Relaxed structures from a DFT study of one Al atom on free-standing pristine monolayer InSe

They can include metastable forms and reference structures, such as a clean host or a free molecule. Learned potentials proposed many of the starting structures, and made any amorphous part.

A slab (AlIn32Se32, net moment 1 μB), relaxed in r2SCAN+rVV10:
65
Lattice="16.0297 0 0 -8.0149 13.8821 0 0 0 19" pbc="T T F"
Se 2.057 1.122 5.917
Se 13.97 1.121 5.92
Se -0.001 4.689 5.924
Se 6.022 1.149 6.038
Se 10.002 1.149 6.038
Se 4.019 4.633 6.006
Se 8.013 4.623 6.034
Se 12.005 4.632 6.006
Se -2.008 8.11 6.03
Se 2.006 8.109 6.029
Se 6.01 8.096 6.032
Se 10.016 8.096 6.035
Se -3.996 11.557 6.032
Se -0.002 11.564 6.019
Se 3.994 11.556 6.028
Se 8.016 11.552 6.003
In -0.001 2.31 7
In 4.003 2.316 7.259
In 8.011 2.317 7.321
In 12.022 2.314 7.259
In -2.011 5.781 7.256
In 2.007 5.784 7.259
In 6.015 5.787 7.304
In 10.01 5.786 7.305
In -4.015 9.25 7.313
In 4.009 9.25 7.313
In -0.001 9.261 7.304
In 8.011 9.251 7.305
In -6.012 12.723 7.255
In -1.993 12.716 7.309
In 1.993 12.715 7.306
In 6.011 12.719 7.255
In 0 2.314 9.765
In 8.013 2.321 10.113
In 4.047 2.352 10.059
In 11.98 2.355 10.058
In -2.057 5.802 10.056
In 2.051 5.801 10.059
In 6.023 5.797 10.099
In 10 5.795 10.099
In 8.014 9.232 10.101
In -4.008 9.256 10.106
In 0.003 9.265 10.095
In 4.009 9.255 10.106
In -6.027 12.677 10.055
In -1.999 12.724 10.098
In 1.997 12.722 10.095
In 6.021 12.674 10.054
Se 1.927 1.203 11.259
Se 14.102 1.202 11.255
Se -0.004 4.541 11.259
Se 5.99 1.16 11.372
Se 10.035 1.159 11.369
Se 4.012 4.634 11.374
Se 8.011 4.634 11.388
Se 12.014 4.636 11.376
Se -1.996 8.085 11.367
Se 1.996 8.085 11.37
Se 6.008 8.101 11.39
Se 10.02 8.101 11.388
Se -4.021 11.586 11.368
Se -0.001 11.572 11.385
Se 4.016 11.585 11.369
Se 8.013 11.563 11.371
Al 0.005 2.314 13.083

A slab (AlIn32Se32, net moment 1 μB), relaxed in r2SCAN+rVV10:
65
Lattice="16.0297 0 0 -8.0149 13.8821 0 0 0 19" pbc="T T F"
Se 2.042 1.18 5.997
Se 14.047 1.18 5.996
Se 0.029 4.671 6.02
Se -1.972 8.118 6.048
Se 2.03 8.118 6.048
Se -3.956 11.574 6.02
Se 0.029 11.583 6.048
Se 4.015 11.574 6.02
Se 8.044 11.577 5.997
Se 6.051 1.172 6.051
Se 10.037 1.172 6.051
Se 8.044 4.646 6.059
Se 4.04 4.656 6.051
Se 12.049 4.656 6.051
Se 6.033 8.108 6.051
Se 10.055 8.108 6.051
In 0.029 2.343 7.231
In -5.972 12.738 7.231
In 6.031 12.738 7.231
In 4.036 2.332 7.287
In 8.044 2.336 7.336
In 12.052 2.331 7.287
In -1.973 5.808 7.32
In 2.032 5.808 7.32
In 6.044 5.8 7.336
In 10.044 5.8 7.336
In -3.972 9.271 7.32
In 0.029 9.273 7.328
In 4.031 9.271 7.32
In 8.044 9.274 7.287
In -1.97 12.739 7.32
In 2.029 12.739 7.32
In 0.03 2.393 10.018
In -5.929 12.713 10.017
In 5.988 12.713 10.017
In 8.044 2.338 10.13
In 4.102 2.37 10.088
In 11.986 2.37 10.088
In -1.977 5.811 10.113
In 2.036 5.811 10.113
In 6.046 5.799 10.13
In 10.042 5.799 10.13
In 8.044 9.197 10.088
In -3.972 9.266 10.113
In 0.029 9.273 10.12
In 4.03 9.266 10.113
In -1.965 12.742 10.113
In 2.024 12.742 10.113
Se 2.005 1.159 11.339
Se 14.083 1.159 11.339
Se 8.044 11.619 11.339
Se 6.037 1.171 11.402
Se 10.051 1.171 11.402
Se 0.029 4.634 11.386
Se 4.032 4.644 11.402
Se 8.044 4.645 11.415
Se 12.056 4.645 11.402
Se -1.975 8.116 11.4
Se 2.034 8.116 11.4
Se 6.039 8.121 11.402
Se 10.049 8.121 11.402
Se -3.988 11.592 11.386
Se 0.029 11.588 11.4
Se 4.046 11.592 11.386
Al 0.028 0.017 13.004

A slab (AlIn32Se32, net moment 1 μB), relaxed in r2SCAN+rVV10:
65
Lattice="16.0297 0 0 -8.0149 13.8821 0 0 0 19" pbc="T T F"
Se -0.002 4.859 6.315
Se 2.066 1.124 6.599
Se 13.957 1.123 6.593
Se 8.013 4.642 6.708
Se 12.005 4.598 6.749
Se 5.99 8.102 6.683
Se 10.036 8.103 6.683
Se -2.021 8.174 6.667
Se 2.017 8.173 6.668
Se -0.002 11.619 6.722
Se 5.982 1.178 6.842
Se 10.04 1.178 6.838
Se 4.021 4.596 6.752
Se -4.035 11.611 6.812
Se 4.031 11.61 6.811
Se 8.013 11.618 6.924
In -0.006 2.518 7.492
In -1.957 5.815 7.845
In 1.953 5.815 7.846
In 8.012 2.365 8.041
In 6.021 5.809 7.995
In 10.005 5.809 7.994
In 8.013 9.186 8.033
In -4.026 9.253 8.002
In -0.002 9.288 7.962
In 4.022 9.252 8.002
In 3.921 2.304 8.074
In 12.102 2.304 8.068
In -1.991 12.724 8.06
In 1.987 12.724 8.058
In -5.999 12.826 8.095
In 5.996 12.826 8.093
In -0.002 2.246 10.211
In -1.955 5.724 10.637
In 1.953 5.724 10.637
In 8.015 2.337 10.81
In 6.032 5.803 10.783
In 9.995 5.803 10.782
In -3.991 9.162 10.781
In -0.001 9.238 10.753
In 3.99 9.163 10.781
In 8.014 9.339 10.849
In -1.966 12.689 10.843
In 1.964 12.69 10.841
In 3.906 2.284 10.915
In 12.122 2.286 10.909
In -5.779 12.761 10.901
In 5.78 12.763 10.899
Se -0.002 4.396 11.815
Se 3.965 4.674 12
Se 12.062 4.673 11.998
Se -1.963 7.988 11.995
Se 1.961 7.988 11.994
Se 6.016 1.155 12.06
Se 10.015 1.156 12.059
Se 8.014 4.643 12.091
Se 6.01 8.094 12.09
Se 10.017 8.094 12.09
Se -3.907 11.427 12.134
Se 3.907 11.429 12.132
Se 0 11.508 12.128
Al 0.003 0.621 12.241
Se 8.014 12.031 12.23
Se 2.384 0.915 12.685
Se 13.65 0.921 12.677

A slab (AlIn32Se32, net moment 1 μB), relaxed in r2SCAN+rVV10:
65
Lattice="16.0297 0 0 -8.0149 13.8821 0 0 0 19" pbc="T T F"
Se -3.857 11.482 6.695
Se 3.858 11.484 6.7
Se 2.052 1.243 6.766
Se 13.974 1.245 6.764
Se -0.001 4.607 6.792
Se 8.013 4.643 6.847
Se 4.013 4.654 6.806
Se 12.013 4.655 6.806
Se 5.979 8.093 6.77
Se 10.049 8.092 6.767
Se -0.001 11.533 6.784
Se 6.014 1.145 6.854
Se 10.013 1.144 6.855
Se -1.999 8.068 6.851
Se 1.999 8.069 6.853
Se 8.016 11.613 7.41
In -5.598 12.862 8.036
In 5.599 12.867 8.04
In -0.002 2.265 8.121
In 8.013 2.326 8.111
In 4.033 2.374 8.104
In 11.994 2.375 8.104
In -1.977 5.74 8.104
In 1.974 5.74 8.105
In 5.993 5.801 8.102
In 10.033 5.802 8.102
In 8.015 9.045 8.121
In -4.004 9.235 8.097
In -0.001 9.24 8.108
In 4.002 9.236 8.101
In -1.95 12.693 8.096
In 1.947 12.692 8.098
Al 8.013 13.089 9.499
In -0.001 2.277 10.889
In 8.014 2.326 10.892
In 4.034 2.376 10.899
In 11.994 2.375 10.899
In -1.979 5.743 10.898
In 1.975 5.743 10.899
In 5.993 5.801 10.9
In 10.033 5.802 10.9
In 8.012 9.046 10.881
In -4.005 9.237 10.898
In -0.002 9.24 10.895
In 4.001 9.237 10.902
In -1.95 12.694 10.903
In 1.947 12.693 10.905
In -5.605 12.868 10.96
In 5.596 12.865 10.963
Se 8.01 11.613 11.59
Se 6.014 1.144 12.147
Se 10.013 1.144 12.148
Se -2.003 8.072 12.149
Se 2.053 1.245 12.238
Se 13.975 1.244 12.238
Se -0.002 4.616 12.216
Se 8.013 4.644 12.155
Se 4.013 4.656 12.197
Se 12.013 4.655 12.196
Se 1.998 8.071 12.151
Se 5.977 8.092 12.233
Se 10.049 8.094 12.232
Se -0.003 11.534 12.217
Se -3.864 11.486 12.298
Se 3.855 11.483 12.305

A slab (AlIn32Se32, net moment 1 μB), relaxed in r2SCAN+rVV10:
65
Lattice="16.0297 0 0 -8.0149 13.8821 0 0 0 19" pbc="T T F"
Se 2.047 1.182 6.698
Se 13.98 1.181 6.7
Se -0.002 4.659 6.739
Se 8.012 11.519 6.702
Se -3.982 11.553 6.736
Se 3.974 11.551 6.729
Se 6.037 1.135 6.768
Se 9.989 1.136 6.768
Se 8.013 4.628 6.803
Se 4 4.663 6.768
Se 12.025 4.662 6.77
Se -1.998 8.103 6.818
Se 1.993 8.102 6.816
Se 5.979 8.086 6.77
Se 10.048 8.086 6.771
Se -0.002 11.56 6.817
In -0.001 2.28 7.938
In -6.04 12.742 7.94
In 6.031 12.738 7.935
In 4.041 2.335 7.991
In 11.985 2.334 7.994
In 8.013 9.216 7.997
In 8.013 2.309 8.07
In -1.989 5.777 8.06
In 1.984 5.777 8.06
In 6.005 5.787 8.07
In 10.02 5.787 8.071
In -4.007 9.275 8.06
In -0.002 9.255 8.096
In 4.003 9.275 8.057
In -2.021 12.714 8.06
In 2.018 12.714 8.058
Al 0.008 0.011 10.1
In -0.004 2.801 10.734
In -5.598 12.479 10.734
In 5.605 12.488 10.728
In 4.029 2.327 10.771
In 11.997 2.328 10.774
In 8.015 9.226 10.777
In 8.013 2.309 10.865
In -2.018 5.826 10.865
In 2.015 5.825 10.865
In 6.004 5.785 10.865
In 10.021 5.786 10.866
In -3.98 9.223 10.865
In 3.98 9.226 10.861
In 0 9.255 10.886
In -1.964 12.715 10.865
In 1.965 12.716 10.863
Se 1.877 1.085 11.792
Se 14.148 1.087 11.797
Se 8.015 11.709 11.801
Se 5.978 1.157 12.12
Se 10.048 1.157 12.12
Se 3.99 4.599 12.121
Se 8.012 4.627 12.133
Se 12.035 4.601 12.121
Se 6.024 8.123 12.119
Se 10.003 8.123 12.122
Se -2.004 8.099 12.172
Se 2.005 8.1 12.17
Se 0.001 11.569 12.17
Se -0.002 4.832 12.302
Se -3.835 11.468 12.301
Se 3.842 11.473 12.293

A slab (AlIn32Se32, net moment 1 μB), relaxed in r2SCAN+rVV10:
65
Lattice="16.0297 0 0 -8.0149 13.8821 0 0 0 19" pbc="T T F"
Se -0.247 11.433 6.631
Se 0.04 4.621 6.847
Se 12.051 4.62 6.794
Se 8.04 4.658 6.847
Se 1.998 8.073 6.82
Se -4.01 11.533 6.809
Se 6.049 1.141 6.853
Se 10.009 1.147 6.858
Se 2.113 1.176 6.875
Se 4.057 4.659 6.866
Se -2.035 8.023 6.864
Se 10.001 8.118 6.903
Se 6.045 8.158 6.859
Se 3.845 11.576 6.884
Se 8.045 11.622 6.952
Se 14.165 1.064 7.081
In 1.625 12.601 7.973
In 8.027 2.342 8.116
In 4.095 2.351 8.144
In -1.985 5.721 8.147
In 2.03 5.794 8.132
In 6.052 5.84 8.129
In 10.062 5.777 8.126
In -3.997 9.249 8.144
In -0.025 9.213 8.079
In 3.983 9.269 8.1
In -2.04 12.69 8.111
In 0.179 2.375 8.225
In 11.988 2.376 8.18
In 8.011 9.288 8.21
In -5.869 12.755 8.196
Al 7.215 13.235 8.506
In 4.385 13.28 8.922
In 1.967 12.717 10.81
In 4.073 2.321 10.928
In 8.047 2.33 10.897
In -1.961 5.743 10.942
In 2.046 5.794 10.922
In 6.067 5.801 10.917
In 10.093 5.756 10.921
In 4.061 9.227 10.877
In -3.952 9.254 10.931
In 0.042 9.258 10.877
In -1.939 12.689 10.912
In 0.101 2.343 10.996
In 12.066 2.325 10.959
In 8.075 9.247 10.994
In -5.886 12.702 10.988
In 6.327 12.747 11.053
Se 4.083 11.59 12.04
Se 10.038 1.12 12.137
Se 2.098 1.149 12.237
Se 6.072 1.133 12.174
Se 14.098 1.21 12.243
Se 4.063 4.641 12.19
Se 8.064 4.63 12.19
Se -1.942 8.08 12.164
Se 2.043 8.118 12.17
Se 6.041 8.1 12.22
Se 10.089 8.064 12.204
Se 0.042 11.533 12.207
Se 12.068 4.641 12.264
Se 0.066 4.67 12.253
Se -3.883 11.532 12.26
Se 8.219 11.503 12.369

A slab (AlIn32Se32, net moment 1 μB), relaxed in r2SCAN+rVV10:
65
Lattice="16.0297 0 0 -8.0149 13.8821 0 0 0 19" pbc="T T F"
Se 1.769 7.952 6.632
Se -0.03 4.64 6.805
Se 8.057 4.632 6.842
Se 4.017 4.668 6.849
Se 10.034 8.123 6.784
Se -3.988 11.605 6.842
Se -0.019 11.577 6.817
Se 2.08 1.243 6.869
Se 6.068 1.183 6.861
Se 10.094 1.156 6.859
Se 12.035 4.601 6.899
Se -2.078 8.108 6.858
Se 6.003 8.097 6.853
Se 3.935 11.425 6.879
Se 14.09 1.15 6.951
Se 8.005 11.733 7.074
In 3.717 8.991 7.97
In 8.087 2.32 8.126
In 4.089 2.371 8.14
In -2 5.796 8.14
In 1.957 5.766 8.107
In 6.047 5.783 8.11
In 10.037 5.824 8.12
In -4.048 9.301 8.14
In -0.045 9.256 8.076
In -1.979 12.742 8.128
In 2.008 12.697 8.1
In 12.055 2.294 8.209
In 0.099 2.418 8.191
In 8.062 9.193 8.171
In -5.867 12.849 8.217
Al 7.061 13.512 8.507
In 5.684 11.037 8.913
In 3.988 9.227 10.808
In 4.05 2.366 10.924
In 8.061 2.353 10.914
In -1.972 5.833 10.926
In 6.045 5.805 10.89
In 2.008 5.857 10.907
In 10.035 5.862 10.915
In -4.018 9.311 10.935
In 0.028 9.29 10.874
In -1.97 12.757 10.918
In 2.01 12.785 10.878
In 0.044 2.432 10.984
In 12.051 2.368 10.993
In 8.051 9.286 10.95
In -5.933 12.799 10.988
In 6.187 12.982 11.053
Se 4.065 11.621 12.043
Se 5.996 8.132 12.133
Se 2.048 1.242 12.232
Se 6.054 1.197 12.187
Se 10.04 1.183 12.219
Se 4.022 4.692 12.168
Se 8.045 4.669 12.184
Se 12.032 4.707 12.2
Se -1.984 8.161 12.16
Se 1.999 8.151 12.203
Se -3.936 11.603 12.245
Se 0.039 11.592 12.17
Se 8.103 11.601 12.237
Se 0.034 4.751 12.255
Se 10.057 8.13 12.257
Se 14.076 1.363 12.368

A slab (AlIn32Se32, net moment 1 μB), relaxed in r2SCAN+rVV10:
65
Lattice="16.0297 0 0 -8.0149 13.8821 0 0 0 19" pbc="T T F"
Se 7.811 11.512 6.633
Se 3.96 4.648 6.74
Se 3.883 11.539 6.743
Se 9.955 1.141 6.829
Se 1.931 1.218 6.759
Se 13.929 1.157 6.765
Se 7.963 4.636 6.814
Se 11.965 4.648 6.812
Se -0.066 4.676 6.751
Se -2.044 8.123 6.83
Se 1.94 8.086 6.838
Se 5.938 8.07 6.799
Se 9.984 8.106 6.779
Se -0.044 11.542 6.794
Se 5.989 1.129 6.866
Se -4.081 11.593 6.955
In -6.32 12.751 7.946
In -0.101 2.348 8.005
In 3.961 2.332 8.046
In 7.953 9.255 8.007
In 5.886 12.71 8.014
In 7.98 2.336 8.107
In 11.955 2.328 8.074
In -2.048 5.8 8.081
In 1.96 5.75 8.063
In 5.935 5.763 8.083
In 9.96 5.808 8.084
In -4.063 9.232 8.121
In -0.045 9.266 8.123
In 3.95 9.261 8.071
In 1.937 12.696 8.09
In -1.972 12.724 8.191
In -4.39 13.293 10.081
Al -7.225 13.237 10.492
In -0.18 2.375 10.776
In 4.039 2.39 10.825
In 8.014 9.292 10.791
In 5.862 12.76 10.807
In 7.999 2.347 10.888
In 11.931 2.357 10.858
In 1.981 5.727 10.857
In -2.033 5.799 10.87
In 5.965 5.783 10.878
In 9.975 5.845 10.872
In 0.02 9.218 10.921
In -3.989 9.275 10.898
In 3.993 9.253 10.858
In 2.037 12.696 10.891
In -1.635 12.605 11.028
Se 1.867 1.062 11.917
Se 7.978 11.626 12.049
Se 6.014 1.151 12.141
Se 13.913 1.181 12.128
Se 11.969 4.665 12.137
Se 2.029 8.03 12.138
Se 6.025 8.124 12.1
Se 9.981 8.165 12.141
Se -3.856 11.583 12.114
Se 9.978 1.146 12.15
Se -0.043 4.623 12.154
Se 3.975 4.63 12.214
Se 7.987 4.664 12.156
Se -2.004 8.08 12.18
Se 4.005 11.537 12.194
Se 0.24 11.44 12.367

A slab (AlIn32Se32, net moment 1 μB), relaxed in r2SCAN+rVV10:
65
Lattice="16.0297 0 0 -8.0149 13.8821 0 0 0 19" pbc="T T F"
Se 13.873 1.01 6.632
Se 6.003 1.108 6.742
Se 3.918 11.476 6.742
Se 2.018 1.065 6.762
Se 9.956 1.109 6.798
Se 7.995 4.58 6.814
Se 12.012 4.596 6.781
Se 10.006 8.04 6.812
Se -2.003 8.05 6.831
Se 1.956 8.075 6.796
Se 5.964 8.053 6.829
Se -4 11.487 6.75
Se -0.044 11.521 6.839
Se 7.965 11.487 6.766
Se 3.97 4.625 6.867
Se -0.016 4.549 6.957
In -0.135 2.031 7.951
In 3.998 2.267 8.048
In 11.99 2.262 8.007
In -6.033 12.621 8.007
In 5.932 12.627 8.014
In 7.957 2.26 8.083
In -2.05 5.747 8.123
In 6.011 5.745 8.108
In 10.008 5.724 8.085
In -4.017 9.21 8.081
In -0.015 9.213 8.124
In 3.947 9.214 8.09
In 7.992 9.191 8.075
In -2.058 12.706 8.063
In 1.978 12.675 8.071
In 2.017 5.814 8.192
In 1.294 3.441 10.089
Al -0.161 1.009 10.496
In 4.083 2.307 10.826
In 12.055 2.296 10.791
In -6.047 12.537 10.778
In 5.966 12.582 10.807
In 7.99 2.276 10.879
In 10.049 5.717 10.873
In -1.976 5.793 10.901
In 6.032 5.755 10.888
In -4.01 9.224 10.87
In 8.005 9.156 10.858
In -0.023 9.294 10.922
In 3.999 9.301 10.891
In -2.067 12.737 10.858
In 1.995 12.716 10.858
In 2.086 6.167 11.031
Se 1.854 1.082 11.921
Se 14.058 1.099 12.05
Se 10.048 1.158 12.101
Se 4.005 4.637 12.145
Se 12.06 4.563 12.141
Se 0.088 4.761 12.126
Se 10.024 8.035 12.138
Se 7.978 11.46 12.128
Se -0.047 11.629 12.139
Se 5.994 1.131 12.212
Se 8.032 4.587 12.157
Se -2.02 8.11 12.18
Se 5.981 8.07 12.15
Se -4.032 11.533 12.157
Se 3.979 11.585 12.194
Se 2.011 8.374 12.368

A slab (AlIn32Se32, net moment 1 μB), relaxed in r2SCAN+rVV10:
65
Lattice="16.0297 0 0 -8.0149 13.8821 0 0 0 19" pbc="T T F"
Se 0.242 11.44 6.635
Se -0.044 4.63 6.845
Se 3.976 4.633 6.788
Se 7.988 4.667 6.846
Se -2.004 8.083 6.826
Se 4.004 11.539 6.809
Se 9.979 1.149 6.852
Se 6.02 1.154 6.855
Se 13.914 1.183 6.873
Se 11.97 4.666 6.866
Se 2.03 8.031 6.864
Se 6.024 8.125 6.9
Se 9.983 8.167 6.863
Se -3.852 11.586 6.878
Se 7.981 11.629 6.95
Se 1.863 1.073 7.077
In -1.634 12.608 7.971
In 8 2.35 8.114
In 11.933 2.357 8.145
In 1.981 5.728 8.146
In -2.033 5.801 8.134
In 5.966 5.785 8.124
In 9.975 5.846 8.13
In 0.022 9.219 8.083
In -3.988 9.284 8.104
In 3.993 9.255 8.144
In 2.037 12.699 8.112
In -0.181 2.384 8.222
In 4.041 2.389 8.171
In 8.013 9.294 8.209
In 5.864 12.761 8.193
Al -7.225 13.247 8.501
In -4.391 13.295 8.914
In -1.972 12.717 10.809
In 3.962 2.327 10.95
In 7.98 2.334 10.895
In 11.954 2.326 10.929
In 1.958 5.745 10.941
In -2.048 5.798 10.924
In 5.933 5.761 10.92
In 9.96 5.805 10.918
In -4.064 9.235 10.882
In -0.044 9.261 10.881
In 3.949 9.258 10.931
In 1.937 12.694 10.914
In -0.106 2.347 10.992
In 7.951 9.251 10.993
In -6.324 12.744 11.042
In 5.884 12.707 10.986
Se -4.086 11.594 12.049
Se 5.988 1.123 12.132
Se 9.954 1.139 12.174
Se 1.929 1.21 12.231
Se 13.929 1.153 12.236
Se 7.962 4.634 12.189
Se 11.964 4.645 12.191
Se -2.047 8.122 12.173
Se 1.941 8.082 12.166
Se 5.937 8.068 12.204
Se 9.984 8.105 12.22
Se -0.045 11.538 12.208
Se 3.959 4.641 12.26
Se -0.068 4.673 12.254
Se 3.882 11.537 12.26
Se 7.81 11.509 12.365
